Relaxed crystal structures

BaLaGaO4 (P212121), relaxed in r2SCAN+rVV10:
{"group": "P2_12_12_1", "cell": {"a": 5.895, "b": 7.225, "c": 9.999}, "sites": [["Ba", "4a", 0.0086, 0.0826, 0.4201], ["La", "4a", 0.0145, 0.2476, 0.7995], ["Ga", "4a", 0.0136, 0.5331, 0.4166], ["O", "4a", 0.0017, 0.4011, 0.5757], ["O", "4a", 0.1516, 0.7528, 0.4645], ["O", "4a", 0.2404, 0.4411, 0.3045], ["O", "4a", 0.246, 0.9863, 0.1806]]}
